Relaxed structures from a DFT study of these cases, among others:
- the reaction Al(C2H5)* + F* + C2H6(g) → Al(C2H5)2* + HF(g) at a top Al atom (originally bonded to 5 F) on amorphous AlF3
- the reaction Al(C2H5)2* + F* → Al vacancy + AlF(C2H5)2(g) at a top Al atom (originally bonded to 5 F) on amorphous AlF3
- the reaction Al* + 3 F* → Al vacancy + AlF3(g) at a top Al atom (originally bonded to 5 F) on amorphous AlF3
- the reaction Al* + 3 F* + 2 C2H6(g) → Al vacancy + AlF(C2H5)2(g) + 2 HF(g) at a top Al atom (originally bonded to 5 F) on amorphous AlF3
- gaseous AlF(C2H5)2
- the reaction Al(C2H5)* + F* + Zn(C2H5)2(g) → Al(C2H5)2* + ZnF(C2H5)(g) at a top Al atom (originally bonded to 5 F) on amorphous AlF3
- the reaction Al* + 3 F* + 2 Zn(C2H5)2(g) → Al vacancy + AlF(C2H5)2(g) + 2 ZnF(C2H5)(g) at a top Al atom (originally bonded to 5 F) on amorphous AlF3
- a top Al atom (originally bonded to 5 F) carrying 1 C2H5 (the surface has 1 F fewer) on amorphous AlF3

They can include metastable forms and reference structures, such as a clean host or a free molecule. Learned potentials proposed many of the starting structures, and made any amorphous part.

A slab (Al26C4F76H10), relaxed in r2SCAN+rVV10 with the first 46 atoms held:
116
Lattice="11.8 0 0 0 11.8 0 0 0 30" pbc="T T F"
F 4.232 4.825 6
F 7.532 1.779 6.13
F 10.342 5.325 6.443
F 2.016 9.974 6.829
F 7.903 9.888 6.899
Al 4.697 4.267 7.444
F 6.122 3.341 7.53
Al 11.364 5.458 7.707
F 3.71 11.646 7.723
Al 7.35 1.844 7.753
F 1.009 4.67 7.779
F 11.747 7.155 7.963
F 8.115 0.281 8.149
F 3.412 3.431 8.271
Al 2.283 10.611 8.316
F 5.844 1.202 8.478
F 8.47 3.032 8.482
Al 7.776 10.323 8.475
F 5.192 5.487 8.572
F 8.336 5.902 8.649
F 10.634 9.55 8.709
F 6.002 10.549 8.81
F 1.229 0.101 8.916
F 10.462 4.67 9.047
F 7.917 8.578 9.028
F 1.334 9.37 9.172
Al 4.735 11.797 9.189
F 10.519 0.716 9.45
Al 11.653 8.364 9.37
F 3.644 1.397 9.634
Al 8.75 4.389 9.651
F 3.485 10.546 9.693
F 10.215 7.314 9.765
F 1.349 2.265 10.023
F 6.98 4.283 10.031
F 1.316 7.132 9.981
Al 8.42 7.184 9.966
Al 3.026 3.008 10.056
Al 0.193 0.911 10.197
F 8.186 10.702 10.195
F 4.612 3.821 10.345
F 2.213 4.594 10.252
F 6.625 6.798 10.317
F 7.722 1.379 10.414
Al 5.566 5.362 10.387
F 4.015 6.357 10.532
F 5.314 0.206 10.873
F 8.835 5.676 10.901
F 9.301 3.317 10.979
Al 2.289 6.213 11.122
F 11.51 9.006 11.088
F 0.585 11.415 11.333
Al 8.411 0.189 11.378
F 11.226 1.865 11.518
F 8.615 8.168 11.481
F 3.232 2.497 11.8
F 9.949 11.145 11.784
F 0.723 5.834 11.913
F 5.171 9.787 12.02
F 5.86 5.056 12.167
F 2.458 7.539 12.321
F 3.069 5.125 12.436
Al 11.432 10.209 12.397
Al 10.041 2.757 12.527
F 7.074 11.573 12.478
F 3.395 11.732 12.528
F 8.947 1.38 12.602
F 11.031 4.199 12.595
F 5.274 7.332 12.626
Al 5.245 11.49 12.585
F 10.204 6.716 12.817
F 1.342 1.827 13.073
F 7.677 6.55 13.07
F 1.126 9.496 13.082
Al 3.14 1.559 13.323
Al 8.873 7.946 13.314
F 10.199 9.257 13.269
F 4.957 1.315 13.429
Al 11.548 5.714 13.393
F 7.264 9.014 13.365
F 8.85 3.646 13.619
Al 5.475 8.86 13.564
Al 6.088 6.073 13.666
F 11.632 11.453 13.775
F 10.896 2.123 14.007
F 0.507 7.172 14.024
Al 2.033 8.204 14.029
F 3.731 8.851 13.972
Al 2.952 4.93 14.127
F 1.18 4.727 14.202
F 5.436 10.61 14.168
F 3.202 3.171 14.278
F 4.702 5.162 14.399
Al 0.519 1.094 14.488
F 2.375 0.73 14.729
F 2.779 6.565 14.705
F 7.114 5.055 14.8
F 10.471 5.253 14.795
F 5.862 7.513 14.807
Al 8.822 4.602 15.103
C 8.92 7.748 15.313
F 1.713 8.863 15.525
H 8.698 6.712 15.67
H 8.025 8.264 15.679
H 11.032 7.692 15.932
H 10.341 9.29 15.882
F 0.273 1.31 16.098
C 10.118 8.25 16.127
C 8.892 3.796 16.846
H 9.802 3.189 16.909
H 8.058 3.094 16.954
H 9.931 8.207 17.203
H 9.706 5.513 17.94
C 8.865 4.818 17.998
H 7.952 5.417 17.987
H 8.918 4.325 18.971

A slab (Al26C4F76H10), relaxed in r2SCAN+rVV10 with the first 46 atoms held:
116
Lattice="11.8 0 0 0 11.8 0 0 0 30" pbc="T T F"
F 4.232 4.825 6
F 7.532 1.779 6.13
F 10.342 5.325 6.443
F 2.016 9.974 6.829
F 7.903 9.888 6.899
Al 4.697 4.267 7.444
F 6.122 3.341 7.53
Al 11.364 5.458 7.707
F 3.71 11.646 7.723
Al 7.35 1.844 7.753
F 1.009 4.67 7.779
F 11.747 7.155 7.963
F 8.115 0.281 8.149
F 3.412 3.431 8.271
Al 2.283 10.611 8.316
F 5.844 1.202 8.478
F 8.47 3.032 8.482
Al 7.776 10.323 8.475
F 5.192 5.487 8.572
F 8.336 5.902 8.649
F 10.634 9.55 8.709
F 6.002 10.549 8.81
F 1.229 0.101 8.916
F 10.462 4.67 9.047
F 7.917 8.578 9.028
F 1.334 9.37 9.172
Al 4.735 11.797 9.189
F 10.519 0.716 9.45
Al 11.653 8.364 9.37
F 3.644 1.397 9.634
Al 8.75 4.389 9.651
F 3.485 10.546 9.693
F 10.215 7.314 9.765
F 1.349 2.265 10.023
F 6.98 4.283 10.031
F 1.316 7.132 9.981
Al 8.42 7.184 9.966
Al 3.026 3.008 10.056
Al 0.193 0.911 10.197
F 8.186 10.702 10.195
F 4.612 3.821 10.345
F 2.213 4.594 10.252
F 6.625 6.798 10.317
F 7.722 1.379 10.414
Al 5.566 5.362 10.387
F 4.015 6.357 10.532
F 5.314 0.206 10.873
F 8.835 5.676 10.901
F 9.3 3.317 10.979
Al 2.29 6.213 11.122
F 11.51 9.006 11.088
F 0.584 11.415 11.334
Al 8.411 0.189 11.378
F 11.226 1.866 11.518
F 8.616 8.168 11.481
F 3.232 2.497 11.8
F 9.948 11.145 11.785
F 0.724 5.833 11.913
F 5.172 9.787 12.02
F 5.859 5.056 12.167
F 2.458 7.539 12.32
F 3.07 5.125 12.436
Al 11.431 10.209 12.398
Al 10.04 2.758 12.527
F 7.074 11.573 12.478
F 3.395 11.732 12.529
F 8.946 1.38 12.602
F 11.032 4.199 12.594
F 5.274 7.332 12.626
Al 5.245 11.49 12.585
F 10.205 6.715 12.815
F 1.342 1.827 13.073
F 7.677 6.55 13.069
F 1.125 9.496 13.083
Al 3.14 1.559 13.324
Al 8.873 7.945 13.313
F 10.199 9.256 13.27
F 4.957 1.315 13.43
Al 11.549 5.714 13.392
F 7.265 9.014 13.366
F 8.851 3.647 13.62
Al 5.475 8.86 13.564
Al 6.087 6.073 13.666
F 11.631 11.453 13.775
F 10.895 2.124 14.008
F 0.508 7.172 14.023
Al 2.033 8.204 14.029
F 3.731 8.851 13.972
Al 2.952 4.93 14.127
F 1.181 4.727 14.201
F 5.436 10.609 14.169
F 3.203 3.171 14.279
F 4.702 5.162 14.4
Al 0.518 1.095 14.489
F 2.374 0.731 14.731
F 2.779 6.565 14.705
F 7.113 5.055 14.798
F 10.473 5.253 14.794
F 5.863 7.513 14.807
Al 8.822 4.609 15.103
C 8.921 7.744 15.313
F 1.714 8.862 15.526
H 8.691 6.71 15.672
H 8.028 8.266 15.677
H 11.029 7.669 15.941
H 10.359 9.274 15.873
F 0.272 1.311 16.099
C 10.121 8.239 16.126
C 8.894 3.807 16.848
H 9.78 3.162 16.893
H 8.033 3.143 16.976
H 9.93 8.209 17.202
H 9.802 5.496 17.911
C 8.938 4.833 17.994
H 8.048 5.467 18.004
H 8.998 4.343 18.968

A slab (Al26C4F76H10), relaxed in r2SCAN+rVV10 with the first 46 atoms held:
116
Lattice="11.8 0 0 0 11.8 0 0 0 30" pbc="T T F"
F 4.232 4.825 6
F 7.532 1.779 6.13
F 10.342 5.325 6.443
F 2.016 9.974 6.829
F 7.903 9.888 6.899
Al 4.697 4.267 7.444
F 6.122 3.341 7.53
Al 11.364 5.458 7.707
F 3.71 11.646 7.723
Al 7.35 1.844 7.753
F 1.009 4.67 7.779
F 11.747 7.155 7.963
F 8.115 0.281 8.149
F 3.412 3.431 8.271
Al 2.283 10.611 8.316
F 5.844 1.202 8.478
F 8.47 3.032 8.482
Al 7.776 10.323 8.475
F 5.192 5.487 8.572
F 8.336 5.902 8.649
F 10.634 9.55 8.709
F 6.002 10.549 8.81
F 1.229 0.101 8.916
F 10.462 4.67 9.047
F 7.917 8.578 9.028
F 1.334 9.37 9.172
Al 4.735 11.797 9.189
F 10.519 0.716 9.45
Al 11.653 8.364 9.37
F 3.644 1.397 9.634
Al 8.75 4.389 9.651
F 3.485 10.546 9.693
F 10.215 7.314 9.765
F 1.349 2.265 10.023
F 6.98 4.283 10.031
F 1.316 7.132 9.981
Al 8.42 7.184 9.966
Al 3.026 3.008 10.056
Al 0.193 0.911 10.197
F 8.186 10.702 10.195
F 4.612 3.821 10.345
F 2.213 4.594 10.252
F 6.625 6.798 10.317
F 7.722 1.379 10.414
Al 5.566 5.362 10.387
F 4.015 6.357 10.532
F 5.314 0.205 10.873
F 8.835 5.676 10.901
F 9.3 3.319 10.983
Al 2.291 6.213 11.122
F 11.508 9.004 11.088
F 0.582 11.413 11.332
Al 8.413 0.191 11.378
F 11.224 1.864 11.52
F 8.614 8.167 11.481
F 3.232 2.496 11.8
F 9.947 11.144 11.786
F 0.725 5.834 11.911
F 5.178 9.785 12.022
F 5.856 5.055 12.166
F 2.46 7.54 12.319
F 3.069 5.125 12.436
Al 11.43 10.206 12.396
Al 10.042 2.76 12.533
F 7.076 11.574 12.479
F 3.397 11.73 12.53
F 8.947 1.383 12.605
F 11.038 4.198 12.592
F 5.276 7.333 12.625
Al 5.248 11.489 12.585
F 10.206 6.713 12.809
F 1.344 1.816 13.07
F 7.677 6.546 13.069
F 1.127 9.496 13.078
Al 3.142 1.557 13.323
Al 8.875 7.94 13.311
F 10.197 9.253 13.269
F 4.959 1.315 13.429
Al 11.551 5.715 13.389
F 7.271 9.01 13.371
F 8.861 3.653 13.631
Al 5.479 8.859 13.566
Al 6.084 6.071 13.664
F 11.628 11.448 13.772
F 10.903 2.125 14.012
F 0.507 7.176 14.018
Al 2.033 8.206 14.028
F 3.734 8.85 13.973
Al 2.951 4.931 14.128
F 1.18 4.728 14.203
F 5.44 10.609 14.169
F 3.2 3.171 14.277
F 4.699 5.163 14.402
Al 0.521 1.085 14.487
F 2.379 0.732 14.733
F 2.776 6.566 14.706
F 7.102 5.041 14.784
F 10.477 5.256 14.789
F 5.867 7.51 14.807
Al 8.82 4.639 15.103
C 8.929 7.732 15.312
F 1.714 8.868 15.522
H 8.665 6.71 15.685
H 8.05 8.28 15.674
H 10.44 9.207 15.838
H 11.019 7.571 15.982
F 0.268 1.269 16.101
C 10.141 8.198 16.127
H 8.548 2.831 16.8
C 8.863 3.88 16.871
H 10.995 3.435 17.05
H 9.931 8.218 17.2
H 8.081 4.37 17.463
C 10.216 3.975 17.591
H 10.54 5.012 17.699
H 10.165 3.543 18.593

A slab (Al26C4F76H10), relaxed in r2SCAN+rVV10 with the first 46 atoms held:
116
Lattice="11.8 0 0 0 11.8 0 0 0 30" pbc="T T F"
F 4.232 4.825 6
F 7.532 1.779 6.13
F 10.342 5.325 6.443
F 2.016 9.974 6.829
F 7.903 9.888 6.899
Al 4.697 4.267 7.444
F 6.122 3.341 7.53
Al 11.364 5.458 7.707
F 3.71 11.646 7.723
Al 7.35 1.844 7.753
F 1.009 4.67 7.779
F 11.747 7.155 7.963
F 8.115 0.281 8.149
F 3.412 3.431 8.271
Al 2.283 10.611 8.316
F 5.844 1.202 8.478
F 8.47 3.032 8.482
Al 7.776 10.323 8.475
F 5.192 5.487 8.572
F 8.336 5.902 8.649
F 10.634 9.55 8.709
F 6.002 10.549 8.81
F 1.229 0.101 8.916
F 10.462 4.67 9.047
F 7.917 8.578 9.028
F 1.334 9.37 9.172
Al 4.735 11.797 9.189
F 10.519 0.716 9.45
Al 11.653 8.364 9.37
F 3.644 1.397 9.634
Al 8.75 4.389 9.651
F 3.485 10.546 9.693
F 10.215 7.314 9.765
F 1.349 2.265 10.023
F 6.98 4.283 10.031
F 1.316 7.132 9.981
Al 8.42 7.184 9.966
Al 3.026 3.008 10.056
Al 0.193 0.911 10.197
F 8.186 10.702 10.195
F 4.612 3.821 10.345
F 2.213 4.594 10.252
F 6.625 6.798 10.317
F 7.722 1.379 10.414
Al 5.566 5.362 10.387
F 4.015 6.357 10.532
F 5.314 0.198 10.872
F 8.837 5.681 10.903
F 9.313 3.323 10.972
Al 2.289 6.211 11.126
F 11.519 9.003 11.091
F 0.588 11.425 11.341
Al 8.416 0.182 11.369
F 11.234 1.903 11.514
F 8.615 8.188 11.458
F 3.229 2.495 11.797
F 9.96 11.125 11.76
F 0.716 5.819 11.926
F 5.203 9.779 12.033
F 5.875 5.069 12.172
F 2.445 7.535 12.33
F 3.076 5.127 12.432
Al 11.433 10.21 12.401
Al 10.012 2.759 12.532
F 7.08 11.571 12.472
F 3.398 11.724 12.529
F 8.978 1.336 12.587
F 5.307 7.338 12.647
Al 5.252 11.486 12.587
F 10.949 4.247 12.716
F 10.22 6.734 12.83
F 1.343 1.846 13.08
F 7.704 6.563 13.081
F 1.127 9.497 13.091
Al 3.143 1.557 13.321
Al 8.86 7.975 13.252
F 10.19 9.257 13.261
F 4.956 1.316 13.411
Al 11.572 5.75 13.424
F 7.31 9.024 13.387
F 8.736 3.549 13.553
Al 5.506 8.861 13.59
Al 6.13 6.078 13.693
F 11.633 11.457 13.779
F 10.88 2.112 14.001
Al 2.052 8.219 14.045
F 3.751 8.852 13.969
Al 2.981 4.939 14.126
F 0.507 7.198 14.073
F 1.205 4.743 14.197
F 5.455 10.614 14.175
F 3.216 3.176 14.275
F 4.713 5.18 14.4
Al 0.52 1.101 14.486
F 2.374 0.721 14.721
F 2.787 6.573 14.708
H 10.069 5.987 14.766
F 5.905 7.531 14.824
H 7.255 1.296 14.943
F 7.081 5.052 14.854
F 8.997 7.747 14.913
H 10.96 4.365 15.059
Al 8.559 4.114 15.248
C 10.262 5.128 15.426
F 1.749 8.887 15.538
H 6.037 2.308 15.703
C 6.961 1.754 15.891
F 0.298 1.394 16.088
C 8.067 2.669 16.439
H 6.716 0.941 16.578
H 8.968 2.08 16.649
H 11.701 6.139 16.743
C 10.721 5.659 16.786
H 10.018 6.406 17.154
H 7.765 3.073 17.413
H 10.775 4.85 17.516

A slab (Al26C4F76H10), relaxed in r2SCAN+rVV10 with the first 46 atoms held:
116
Lattice="11.8 0 0 0 11.8 0 0 0 30" pbc="T T F"
F 4.232 4.825 6
F 7.532 1.779 6.13
F 10.342 5.325 6.443
F 2.016 9.974 6.829
F 7.903 9.888 6.899
Al 4.697 4.267 7.444
F 6.122 3.341 7.53
Al 11.364 5.458 7.707
F 3.71 11.646 7.723
Al 7.35 1.844 7.753
F 1.009 4.67 7.779
F 11.747 7.155 7.963
F 8.115 0.281 8.149
F 3.412 3.431 8.271
Al 2.283 10.611 8.316
F 5.844 1.202 8.478
F 8.47 3.032 8.482
Al 7.776 10.323 8.475
F 5.192 5.487 8.572
F 8.336 5.902 8.649
F 10.634 9.55 8.709
F 6.002 10.549 8.81
F 1.229 0.101 8.916
F 10.462 4.67 9.047
F 7.917 8.578 9.028
F 1.334 9.37 9.172
Al 4.735 11.797 9.189
F 10.519 0.716 9.45
Al 11.653 8.364 9.37
F 3.644 1.397 9.634
Al 8.75 4.389 9.651
F 3.485 10.546 9.693
F 10.215 7.314 9.765
F 1.349 2.265 10.023
F 6.98 4.283 10.031
F 1.316 7.132 9.981
Al 8.42 7.184 9.966
Al 3.026 3.008 10.056
Al 0.193 0.911 10.197
F 8.186 10.702 10.195
F 4.612 3.821 10.345
F 2.213 4.594 10.252
F 6.625 6.798 10.317
F 7.722 1.379 10.414
Al 5.566 5.362 10.387
F 4.015 6.357 10.532
F 5.353 0.261 10.855
F 8.821 5.681 10.916
F 9.352 3.342 10.989
F 11.432 9.039 11.089
Al 2.252 6.171 11.204
F 0.54 11.431 11.335
Al 8.405 0.215 11.387
F 11.301 1.946 11.473
F 8.506 8.111 11.52
F 3.209 2.481 11.759
F 9.924 11.236 11.843
F 0.59 5.759 11.924
F 5.318 9.904 11.997
F 5.857 5.159 12.149
F 2.394 7.607 12.232
Al 11.409 10.223 12.418
Al 10.163 2.725 12.482
F 5.333 7.53 12.493
F 7.119 11.636 12.515
F 3.442 11.769 12.54
F 8.903 1.543 12.613
F 3.015 5.199 12.597
Al 5.277 11.599 12.58
F 10.568 4.326 12.945
F 10.129 6.77 12.909
F 1.125 9.561 13.013
F 1.337 1.765 13.057
Al 3.155 1.613 13.327
Al 8.833 7.952 13.285
F 10.11 9.276 13.265
F 5.006 1.391 13.386
F 7.615 6.471 13.441
Al 11.546 5.788 13.523
F 7.341 9.007 13.489
Al 5.885 6.263 13.562
Al 5.468 9.007 13.556
F 3.715 9.037 13.792
F 11.605 11.446 13.785
F 10.917 2.11 13.965
F 0.506 7.311 13.959
Al 2.063 8.276 13.968
F 3.248 3.167 14.145
F 1.098 4.784 14.166
F 5.485 10.706 14.171
F 4.864 5.201 14.425
Al 0.565 1.057 14.517
Al 2.924 4.955 14.468
F 2.873 6.757 14.541
F 2.396 0.748 14.74
F 5.713 7.647 14.753
F 9.071 7.781 15.032
F 10.684 5.651 15.084
F 1.75 9.017 15.43
H 7.737 5.04 15.646
F 0.207 1.221 16.102
F 2.871 4.713 16.108
Al 9.668 6.562 16.281
C 8.137 5.391 16.612
H 11.419 8.253 16.893
H 6.632 6.935 17.035
H 8.493 4.472 17.095
H 0.729 6.009 17.318
C 7.01 6.002 17.46
C 10.896 7.475 17.464
H 6.154 5.331 17.569
C 0.139 6.522 18.081
H 10.362 8.007 18.259
H 7.365 6.237 18.465
H 11.472 5.75 18.698
H 0.847 7.058 18.716
